Relaxed structures: amorphous As27Sb12Ge6Te55

A learned potential made each cell by melting and quenching, and set its density. DFT then relaxed only the atoms.

A cell of the glass (As22Ge5Sb10Te45), relaxed in r2SCAN-D3:
82
Lattice="13.9251 0 0 0 13.9251 0 0 0 13.9251" pbc="T T T"
Ge 12.942 1.303 0.26
Te 6.025 10.515 0.334
Te 5.955 0.876 0.412
As 13.542 5.673 0.467
Te 1.786 12.204 0.849
Te 1.554 1.043 1.083
Te 4.348 5.632 1.134
As 10.25 6.812 1.378
As 9.52 1.709 1.727
As 11.722 2.878 1.697
Te 13.259 9.434 1.684
As 8.221 3.789 2.253
As 12.54 6.989 2.323
Te 6.272 6.898 2.688
Te 2.664 8.647 2.698
Te 6.363 2.015 2.945
Te 8.047 9.704 3.181
Ge 2.462 11.252 3.264
Te 1.341 4.987 3.441
As 3.304 3.097 3.453
Te 4.835 12.222 3.688
Te 11.32 12.464 3.705
As 12.411 1.981 3.936
As 4.636 8.096 4.386
Sb 12.729 10.096 4.447
Te 2.01 0.942 4.489
As 5.996 10.162 4.809
Te 10.049 2.544 4.871
Te 9.808 8.659 4.99
As 13.685 3.781 5.129
As 0.967 11.673 5.201
As 12.07 5.674 5.323
Te 7.691 13.249 5.339
Te 4.089 4.484 5.492
Te 8.035 5.965 5.651
Te 0.137 7.354 5.88
Te 6.604 3.553 6.188
Sb 10.179 12.36 6.259
Te 2.493 10.193 6.715
As 10.206 1.036 7.006
Te 3.004 1.074 7.137
Te 12.76 1.488 7.471
Te 12.526 8.974 7.625
Te 11.508 4.917 7.798
Sb 6.201 12.763 7.793
As 13.301 12.921 7.817
Sb 9.149 6.444 8.228
Te 7.394 10.105 8.168
Te 1.609 3.974 8.385
As 1.803 13.047 8.546
Te 4.829 6.504 8.653
Ge 0.996 9.001 8.79
Te 8.202 13.855 9.426
Te 8.42 4.147 9.655
Te 0.028 5.807 9.777
Ge 6.01 8.503 9.838
Te 5.09 2.206 10.095
Te 10.925 10.482 10.356
Ge 2.591 2.753 10.487
Te 3.895 9.963 10.539
Sb 12.521 12.822 10.469
Sb 5.894 4.864 10.738
Te 10.875 1.585 10.843
Te 0.636 10.79 10.829
Te 5.022 12.431 10.828
Sb 8.162 11.162 10.855
Te 1.496 0.385 10.974
As 7.897 8.25 11.356
As 1.874 6.504 11.502
Sb 11.603 7.157 11.687
Te 13.032 2.77 11.963
Te 2.295 4.168 12.679
As 0.105 7.597 12.909
As 4.721 7.173 12.975
Sb 8.452 1.609 13.122
As 11.18 5.206 13.589
As 6.957 8.066 13.636
Te 10.325 8.821 13.588
Te 7.799 4.495 13.695
Sb 3.502 9.465 13.655
Te 9.258 12.619 13.665
Te 12.04 12.726 13.723

A cell of the glass (As22Ge5Sb10Te45), relaxed in r2SCAN-D3:
82
Lattice="13.9251 0 0 0 13.9251 0 0 0 13.9251" pbc="T T T"
Ge 1.828 5.95 0.072
Te 1.11 3.475 0.246
Te 8.724 12.659 0.389
Te 11.252 5.937 0.607
Te 4.864 12.082 0.735
Te 5.39 8.65 0.887
As 4.425 0.722 1.093
Te 13.03 0.164 1.419
Te 5.37 4.611 1.385
Sb 12.303 3.117 1.533
Sb 8.198 5.517 1.517
Te 7.763 8.223 2.308
Te 11.87 10.398 2.317
Sb 10.609 13.236 2.493
Te 9.569 2.328 2.563
Te 2.076 6.364 2.674
As 6.255 0.778 2.755
As 2.805 0.34 2.984
Ge 3.83 8.272 2.983
Sb 12.645 7.056 3.246
As 5.069 11.433 3.304
Ge 5.423 2.991 3.391
Te 2.62 10.476 3.675
Te 2.832 2.78 3.86
Te 13.042 4.271 4.06
As 4.733 13.59 4.389
Te 10.049 7.201 4.473
Ge 10.625 9.79 4.45
Te 5.454 7.548 4.923
Te 8.438 11.139 4.867
As 13.825 0.757 5.031
Te 6.992 4.244 5.033
As 8.869 2.384 5.149
Te 0.182 8.579 5.297
Te 11.428 0.051 5.9
Te 1.566 12.932 6.1
As 10.458 3.912 6.272
Te 12.104 9.977 6.62
Te 1.956 5.711 6.75
Te 0.322 2.523 7.001
Ge 3.807 7.524 6.96
As 5.298 10.742 6.993
Te 9.126 11.509 7.549
As 8.644 4.961 7.591
As 3.127 9.794 7.591
Te 4.356 2.293 7.651
Sb 11.485 1.961 8.061
Te 12.747 5.934 8.058
Sb 7.287 9.416 8.273
Sb 2.066 0.679 8.366
Te 8.438 1.271 8.525
Te 10.12 6.917 8.547
Te 5.033 12.745 8.617
As 3.405 4.504 8.701
Te 5.346 6.364 8.716
Te 13.631 8.889 9.489
Te 12.797 13.69 9.639
As 8.291 3.607 9.727
As 1.185 11.007 10.023
As 3.201 9.556 10.093
Te 1.071 3.26 10.322
As 8.129 13.305 10.427
As 10.602 3.785 10.55
As 13.429 5.412 10.57
As 1.339 7.112 10.659
Te 11.036 10.817 10.799
As 4.622 11.425 10.837
Te 6.854 10.077 10.972
Te 4.377 3.468 11.569
Te 6.143 0.374 11.81
Sb 13.561 1.261 11.948
Sb 10.396 6.476 11.881
Sb 10.272 13.392 12.116
Te 3.953 6.063 12.38
As 0.562 11.399 12.392
Te 2.004 13.631 12.542
Te 6.992 2.976 12.625
Te 7.642 6.098 12.654
Te 10.264 2.546 12.751
Te 10.173 9.248 12.841
As 0.444 7.72 12.912
Te 2.15 9.659 13.614

A cell of the glass (As21Ge5Sb9Te43), relaxed in r2SCAN-D3:
78
Lattice="13.6932 0 0 0 13.6932 0 0 0 13.6932" pbc="T T T"
As 5.669 13.14 0.026
Te 10.457 2.816 0.571
Sb 0.711 4.587 0.579
Te 7.817 5.685 0.599
Te 0.221 7.43 0.713
Te 9.095 0.451 0.8
Te 10.902 9.502 0.814
Te 0.98 1.237 0.869
Te 3.708 11.865 1.235
Te 3.296 4.738 1.6
Te 6.299 7.624 1.84
Te 5.536 1.948 1.999
As 8.909 11.021 2.069
Te 12.561 11.763 2.181
As 1.813 8.281 2.602
Sb 3.108 0.539 2.708
As 12.815 4.446 2.715
Sb 12.611 1.76 2.816
Ge 8.269 8.874 3.101
Te 10.288 7.312 3.433
Te 8.518 3.874 3.526
Ge 2.415 6.137 3.609
Sb 7.487 0.774 3.712
Te 6.565 11.806 3.761
As 10.506 12.042 3.77
As 13.594 8.754 4.053
Te 0.851 12.422 4.288
As 0.6 4.851 4.616
As 0.539 1.23 5.075
As 7.158 5.411 5.099
Te 10.42 2.872 5.37
Te 3.966 3.234 5.425
As 12.912 6.703 5.382
As 4.008 6.454 5.492
Te 3.841 9.188 5.589
Te 7.553 9.177 5.6
Te 4.182 12.587 5.644
As 8.991 6.906 5.746
Te 11.078 10.392 5.761
As 1.238 9.46 6.058
Te 5.884 1.49 6.168
Te 12.38 0.702 6.813
Ge 13.171 11.726 6.752
As 0.535 7.488 7.348
Sb 7.71 3.744 7.389
As 2.445 5.96 7.375
Te 8.968 13.518 7.48
Te 11.941 4.296 7.656
Te 2.816 13.51 7.986
Ge 9.725 5.429 8.518
Te 10.518 7.962 8.609
Te 6.022 6.94 8.681
As 5.456 4.4 8.837
Te 1.566 2.971 9.043
Ge 3.462 7.458 9.04
Te 5.674 10.702 8.97
Sb 2.885 10.111 9.061
Sb 8.916 11.258 9.182
Sb 5.368 13.507 9.312
Te 8.972 1.923 9.353
Te 11.851 11.632 9.53
Te 0.099 0.693 9.796
Te 13.412 4.786 10.103
As 13.411 9.617 10.241
As 11.778 7.795 10.901
Te 9.718 4.806 11.118
Te 2.593 6.524 11.332
As 8.309 12.851 11.263
Te 5.911 3.993 11.394
As 7.427 6.107 11.696
As 3.147 10.662 11.7
Te 4.105 0.403 11.753
Te 11.893 1.686 11.754
Te 9.689 8.956 12.042
Te 0.627 10.744 12.413
Sb 10.776 12.796 12.445
Te 4.071 8.388 12.682
Te 7.054 11.021 12.705

A cell of the glass (As22Ge5Sb10Te45), relaxed in r2SCAN-D3:
82
Lattice="13.9251 0 0 0 13.9251 0 0 0 13.9251" pbc="T T T"
Te 7.34 13.243 0.068
Te 13.458 10.972 0.154
As 2.768 4.297 0.286
Te 0.232 7.518 0.533
Te 9.772 1.765 0.724
Te 13.733 1.036 0.819
Te 0.227 4.71 0.82
Te 3.708 11.754 0.831
As 2.85 2.099 1.513
Te 8.067 4.722 1.804
As 7.818 7.356 1.879
Te 3.946 5.959 1.963
Te 5.32 2.359 2.52
As 7.157 10.634 2.541
Te 10.437 11.793 2.566
Te 10.285 7.757 2.722
Sb 1.939 7.729 2.811
As 4.698 10.226 2.791
Te 0.894 12.396 2.928
As 4.958 13.748 3.029
Te 11.793 2.632 3.086
Sb 7.632 13.115 3.304
As 1.585 2.622 3.596
Sb 9.967 4.716 3.914
As 6.513 7.445 3.957
Te 0.138 6.103 4.3
Ge 1.884 0.362 4.554
As 7.338 9.651 4.767
Sb 12.642 12.569 4.813
Te 8.339 2.365 4.863
Te 3.655 3.36 5.073
As 9.639 8.703 5.072
Te 13.531 9.896 5.126
Te 3.926 11.107 5.144
As 4.178 13.747 5.329
As 8.218 6.653 5.585
Te 12.32 3.086 5.812
Te 3.607 7.589 6.087
Te 8.268 12.605 6.276
As 0.356 0.128 6.439
Te 10.243 1.219 6.526
Ge 1.413 6.258 6.547
Sb 6.665 4.021 6.594
Te 2.188 3.955 7.471
As 1.67 12.259 7.488
Ge 12.887 9.387 7.574
Te 7.223 7.893 7.71
As 5.076 6.416 7.945
As 10.382 5.545 8.027
Te 6.197 12.091 8.084
Te 5.352 2.041 8.242
Te 0.172 7.344 8.568
Te 10.464 9.408 8.624
Te 8.391 4.037 8.738
Te 13.579 11.464 8.953
Sb 0.307 1.592 9.216
Te 2.54 13.818 9.45
Te 12.061 4.204 9.588
Te 3.633 10.261 9.647
As 10.068 7.142 9.897
Ge 4.6 7.865 9.932
Te 8.959 0.639 10.376
Sb 7.953 11.846 10.358
Te 4.98 3.673 10.466
As 12.176 6.44 11.068
Te 6.902 8.252 11.092
Te 12.448 0.059 11.163
Te 1.025 3.254 11.381
Te 2.796 6.858 11.497
As 2.144 9.423 11.696
Te 12.085 9.873 11.839
Te 8.509 4.825 11.986
As 5.889 12.036 12.079
Ge 8.338 2.182 12.466
Te 5.659 2.059 12.554
Sb 12.414 2.562 12.667
Sb 0.802 13.158 12.774
As 6.071 9.775 13.065
Te 9.629 9.753 13.068
Te 10.766 5.743 13.25
As 3.701 9.344 13.622
Sb 10.146 12.553 13.851

A cell of the glass (As22Ge4Sb10Te44), relaxed in r2SCAN-D3:
80
Lattice="13.8154 0 0 0 13.8154 0 0 0 13.8154" pbc="T T T"
As 12.156 0.869 0.137
Te 9.23 2.869 0.325
As 2.966 4.046 0.418
Te 5.547 9.971 0.433
Sb 8.491 13.277 0.517
As 2.96 9.345 0.557
As 1.364 5.895 0.67
Te 4.57 0.795 1.104
As 3.456 7.096 1.444
As 0.914 12.199 1.644
Te 9.494 6.998 1.674
Te 8.833 10.666 1.668
Te 0.031 0.797 2.219
Te 10.857 12.563 2.221
As 0.277 4.726 2.542
Te 10.321 3.459 2.826
Te 6.267 4.677 2.805
Te 13.184 8.929 2.847
As 12.321 6.402 3.029
Te 3.122 12.171 3.178
Te 7.367 0.894 3.331
As 8.182 6.144 3.818
Te 3.45 2.516 3.968
As 3.121 9.653 4.134
Sb 10.02 0.975 4.276
Sb 2.211 5.062 4.445
Te 6.679 8.281 4.353
Sb 6.74 12.271 4.678
Ge 0.806 9.499 4.921
Sb 5.805 3.432 5.29
Ge 1.788 13.707 5.343
Te 12.811 2.683 5.621
Te 11.793 6.023 5.65
Te 9.348 11.966 5.771
Te 10.677 8.633 5.922
Te 13.737 11.691 6.185
As 4.104 10.078 6.365
As 0.913 4.132 6.648
Te 0.881 7.631 6.737
As 5.976 7.531 6.773
Ge 3.519 12.468 6.77
Te 4.327 5.336 6.9
Te 5.774 13.738 6.876
Te 8.877 2.065 7.006
Te 2.397 2.091 7.46
Te 7.959 5.867 7.515
As 8.98 13.422 7.975
As 2.514 9.192 8.06
Sb 11.669 2.446 8.241
Te 7.637 10.094 8.169
As 9.625 8.238 8.32
As 0.871 10.921 8.634
Te 11.597 13.474 8.568
Te 11.413 5.664 9.189
Te 2.842 12.464 9.278
Te 0.502 1.707 9.447
As 5.156 7.363 9.698
Te 11.324 9.921 9.678
As 6.786 5.502 9.982
Te 1.658 5.216 10.384
Sb 13.031 7.605 10.463
Te 4.657 2.512 10.559
Te 6.442 9.494 10.604
Te 8.624 2.486 10.833
As 8.488 6.684 11.411
Ge 3.423 6.825 11.408
Te 9.573 12.793 11.748
Sb 2.133 2.878 11.935
Sb 10.257 4.614 11.858
Te 2.342 9.146 11.852
Sb 9.997 10.041 12.308
As 12.996 12.979 12.306
Te 12.878 2.925 12.473
Te 6.271 2.121 12.833
Te 12.065 7.045 13.014
Te 1.729 12.771 12.979
Te 12.612 10.471 13.22
Te 5.527 12.577 13.186
As 4.447 5.8 13.397
Te 7.271 6.508 13.74

A cell of the glass (As21Ge5Sb9Te43), relaxed in r2SCAN-D3:
78
Lattice="13.6932 0 0 0 13.6932 0 0 0 13.6932" pbc="T T T"
Te 9.002 4.683 0.135
Te 4.795 5.224 0.169
As 5.154 9.515 0.395
Sb 1.884 8.607 0.631
Te 11.899 4.445 0.719
Te 0.044 12.618 0.757
Te 12.744 8.73 0.913
Sb 3.462 3.151 1.507
As 0.97 4.426 1.578
Te 10.643 1.119 1.878
Te 8.822 10.783 1.877
Sb 7.707 0.164 1.98
Te 4.83 13.197 2.436
Ge 6.586 9.537 2.455
As 1.623 6.518 2.734
As 1.977 10.446 2.678
Sb 9.555 3.737 2.761
As 7.029 7.086 2.825
Te 9.686 7.134 2.77
Te 1.329 0.602 2.947
Te 6.791 2.873 2.943
Te 4.038 5.708 3.357
Te 0.01 3.489 4.052
Te 11.901 11.47 4.063
Te 3.563 9.177 4.326
Te 0.146 9.552 4.374
As 5.661 10.758 4.391
As 13.483 6.155 4.499
Te 8.341 13.193 4.665
Ge 13.604 13.378 4.887
As 7.152 6.791 5.29
Ge 7.054 1.751 5.411
As 9.534 7.478 5.405
Te 4.572 0.924 5.738
Sb 2.561 3.793 5.656
Te 10.813 5.362 6.21
Te 1.837 12.293 6.214
Te 6.4 9.073 6.337
Te 12.196 1.152 6.543
Te 1.315 6.188 6.603
Sb 10.543 10.953 6.838
Sb 9.21 2.815 6.988
Te 12.21 8.796 7.475
As 5.01 4.162 7.761
Te 1.881 2.442 8.049
Te 7.077 12.083 8.098
As 4.427 1.778 8.245
As 11.79 12.917 8.245
Ge 0.426 12.034 8.335
Te 7.557 4.26 8.817
Te 7.694 1.033 8.896
As 0.543 9.668 8.876
Te 8.167 7.587 8.998
Sb 12.259 5.378 9.271
Te 8.864 10.421 9.394
Te 10.806 3.016 9.503
As 3.668 4.965 9.726
Te 4.312 7.517 10.078
Te 1.87 13.318 10.117
Te 0.217 3.875 11.028
As 13.275 0.534 11.063
Te 10.805 6.956 11.201
As 6.629 7.236 11.198
As 13.349 9.745 11.181
Te 5.337 3.893 11.459
Te 2.025 10.295 11.958
Te 6.594 13.072 11.972
As 6.691 9.61 12.144
As 12.53 12.079 12.056
Te 9.907 12.575 12.219
Te 1.37 5.953 12.567
Te 2.775 1.669 12.763
Te 7.777 1.978 12.78
As 10.342 1.399 12.883
Ge 12.563 6.628 13.093
As 0.235 1.319 13.346
Te 9.017 9.117 13.327
Sb 4.424 12.184 13.593
